Relaxed crystal structures

BaSr2PdO5 (Immm), relaxed in r2SCAN:
{"group": "Immm", "cell": {"a": 3.949, "b": 5.944, "c": 11.705}, "sites": [["Ba", "2a", 0, 0, 0], ["Sr", "4j", 0.5, 0, 0.2895], ["Pd", "2c", 0.5, 0.5, 0], ["O", "2d", 0.5, 0, 0.5], ["O", "8l", 0, 0.2356, 0.3726]]}

BaSr2TiO5 (P4/mmm), relaxed in r2SCAN:
{"group": "P4/mmm", "cell": {"a": 3.886, "c": 9.165}, "sites": [["Ti", "1a", 0, 0, 0], ["Ba", "1b", 0, 0, 0.5], ["Sr", "2h", 0.5, 0.5, 0.2036], ["O", "2f", 0, 0.5, 0], ["O", "2g", 0, 0, 0.2153], ["O", "1d", 0.5, 0.5, 0.5]]}

BaSr2TiO5 (P4/mmm), relaxed in PBEsol:
{"group": "P4/mmm", "cell": {"a": 3.864, "c": 9.09}, "sites": [["Ti", "1a", 0, 0, 0], ["Ba", "1b", 0, 0, 0.5], ["Sr", "2h", 0.5, 0.5, 0.204], ["O", "2f", 0, 0.5, 0], ["O", "2g", 0, 0, 0.2166], ["O", "1d", 0.5, 0.5, 0.5]]}

Ra2BaZrO5 (P4/mmm), relaxed in r2SCAN:
{"group": "P4/mmm", "cell": {"a": 4.198, "c": 9.645}, "sites": [["Zr", "1a", 0, 0, 0], ["Ba", "1b", 0, 0, 0.5], ["Ra", "2h", 0.5, 0.5, 0.2142], ["O", "2f", 0, 0.5, 0], ["O", "2g", 0, 0, 0.2216], ["O", "1d", 0.5, 0.5, 0.5]]}

Ra2BaZrO5 (P4mm), relaxed in r2SCAN:
{"group": "P4mm", "cell": {"a": 4.188, "c": 9.71}, "sites": [["Zr", "1a", 0, 0, 0], ["Ra", "1b", 0.5, 0.5, 0.2157], ["Ra", "1a", 0, 0, 0.5072], ["Ba", "1b", 0.5, 0.5, 0.7937], ["O", "2c", 0.5, 0, 0.9995], ["O", "1a", 0, 0, 0.2194], ["O", "1a", 0, 0, 0.7826], ["O", "1b", 0.5, 0.5, 0.5128]]}

Ra2BaTiO5 (P4mm), relaxed in r2SCAN:
{"group": "P4mm", "cell": {"a": 4.04, "c": 9.647}, "sites": [["Ti", "1a", 0, 0, 0], ["Ra", "1b", 0.5, 0.5, 0.2085], ["Ra", "1a", 0, 0, 0.5098], ["Ba", "1b", 0.5, 0.5, 0.8027], ["O", "2c", 0.5, 0, 0.9996], ["O", "1a", 0, 0, 0.204], ["O", "1a", 0, 0, 0.7957], ["O", "1b", 0.5, 0.5, 0.5138]]}

Ra2BaTiO5 (P4/mmm), relaxed in r2SCAN:
{"group": "P4/mmm", "cell": {"a": 4.046, "c": 9.619}, "sites": [["Ti", "1a", 0, 0, 0], ["Ba", "1b", 0, 0, 0.5], ["Ra", "2h", 0.5, 0.5, 0.2065], ["O", "2f", 0, 0.5, 0], ["O", "2g", 0, 0, 0.2064], ["O", "1d", 0.5, 0.5, 0.5]]}

Ra2BaTiO5 (P4/mmm), relaxed in r2SCAN:
{"group": "P4/mmm", "cell": {"a": 4.041, "c": 19.286}, "sites": [["Ra", "1a", 0, 0, 0], ["Ra", "1b", 0, 0, 0.5], ["Ra", "2h", 0.5, 0.5, 0.1502], ["Ba", "2h", 0.5, 0.5, 0.3531], ["Ti", "2g", 0, 0, 0.2541], ["O", "1c", 0.5, 0.5, 0], ["O", "1d", 0.5, 0.5, 0.5], ["O", "2g", 0, 0, 0.1511], ["O", "2g", 0, 0, 0.3554], ["O", "4i", 0, 0.5, 0.2543]]}

Ra2BaTiO5 (C2/m), relaxed in r2SCAN:
{"group": "C2/m", "cell": {"a": 5.762, "b": 5.744, "c": 19.191, "beta": 89.97}, "sites": [["Ra", "2a", 0, 0, 0], ["Ra", "2c", 0, 0, 0.5], ["Ra", "4i", 0.5023, 0, 0.1499], ["Ba", "4i", 0.5034, 0, 0.3534], ["Ti", "4i", 0.0172, 0, 0.254], ["O", "2b", 0, 0.5, 0], ["O", "2d", 0, 0.5, 0.5], ["O", "4i", 0.9901, 0, 0.1507], ["O", "4i", 0.9867, 0, 0.3556], ["O", "8j", 0.2375, 0.2438, 0.2542]]}

Ra2BaTiO5 (I4/mcm), relaxed in r2SCAN:
{"group": "I4/mcm", "cell": {"a": 7.473, "c": 12.06}, "sites": [["Ba", "4a", 0, 0, 0.25], ["Ra", "8h", 0.1804, 0.6804, 0], ["Ti", "4b", 0, 0.5, 0.25], ["O", "4c", 0, 0, 0], ["O", "16l", 0.3624, 0.8624, 0.1599]]}

Ra2BaTiO5 (Fmmm), relaxed in r2SCAN:
{"group": "Fmmm", "cell": {"a": 10.55, "b": 10.587, "c": 11.992}, "sites": [["Ra", "8f", 0.25, 0.25, 0.25], ["Ba", "8g", 0.1826, 0, 0], ["Ra", "8h", 0, 0.3198, 0], ["Ti", "8i", 0, 0, 0.2496], ["O", "8e", 0.25, 0.25, 0], ["O", "16n", 0.3625, 0, 0.1587], ["O", "16m", 0, 0.1351, 0.1568]]}

Ra2BaTiO5 (Ima2), relaxed in r2SCAN:
{"group": "Ima2", "cell": {"a": 11.995, "b": 7.473, "c": 7.47}, "sites": [["Ra", "4a", 0, 0, 0], ["Ti", "4a", 0, 0, 0.5023], ["Ba", "4b", 0.25, 0.6829, 0.1865], ["Ra", "4b", 0.25, 0.3209, 0.823], ["O", "4b", 0.25, 0.9924, 1.0027], ["O", "8c", 0.4097, 0.8596, 0.3664], ["O", "8c", 0.406, 0.1317, 0.6395]]}

Ra2BaZrO5 (P4/mmm), relaxed in r2SCAN:
{"group": "P4/mmm", "cell": {"a": 4.188, "c": 19.421}, "sites": [["Ra", "1a", 0, 0, 0], ["Ra", "1b", 0, 0, 0.5], ["Ra", "2h", 0.5, 0.5, 0.1458], ["Ba", "2h", 0.5, 0.5, 0.3568], ["Zr", "2g", 0, 0, 0.2532], ["O", "1c", 0.5, 0.5, 0], ["O", "1d", 0.5, 0.5, 0.5], ["O", "2g", 0, 0, 0.143], ["O", "2g", 0, 0, 0.3614], ["O", "4i", 0, 0.5, 0.2537]]}

Ra2BaZrO5 (Ima2), relaxed in r2SCAN:
{"group": "Ima2", "cell": {"a": 12.506, "b": 7.552, "c": 7.54}, "sites": [["Ra", "4a", 0, 0, 0], ["Zr", "4a", 0, 0, 0.5017], ["Ba", "4b", 0.25, 0.6833, 0.2033], ["Ra", "4b", 0.25, 0.3165, 0.8227], ["O", "4b", 0.25, 0.9923, 0.0109], ["O", "8c", 0.4179, 0.8375, 0.3514], ["O", "8c", 0.3926, 0.1232, 0.6452]]}

Ra2BaZrO5 (P4/nmm), relaxed in r2SCAN:
{"group": "P4/nmm", "origin": 2, "cell": {"a": 4.192, "c": 19.364}, "sites": [["Zr", "2c", 0.25, 0.25, 0.1737], ["Ba", "2c", 0.25, 0.25, 0.9284], ["Ra", "2c", 0.25, 0.25, 0.7184], ["Ra", "2c", 0.25, 0.25, 0.4281], ["O", "2c", 0.25, 0.25, 0.0647], ["O", "2c", 0.25, 0.25, 0.2841], ["O", "2c", 0.25, 0.25, 0.5713], ["O", "4f", 0.75, 0.25, 0.1738]]}
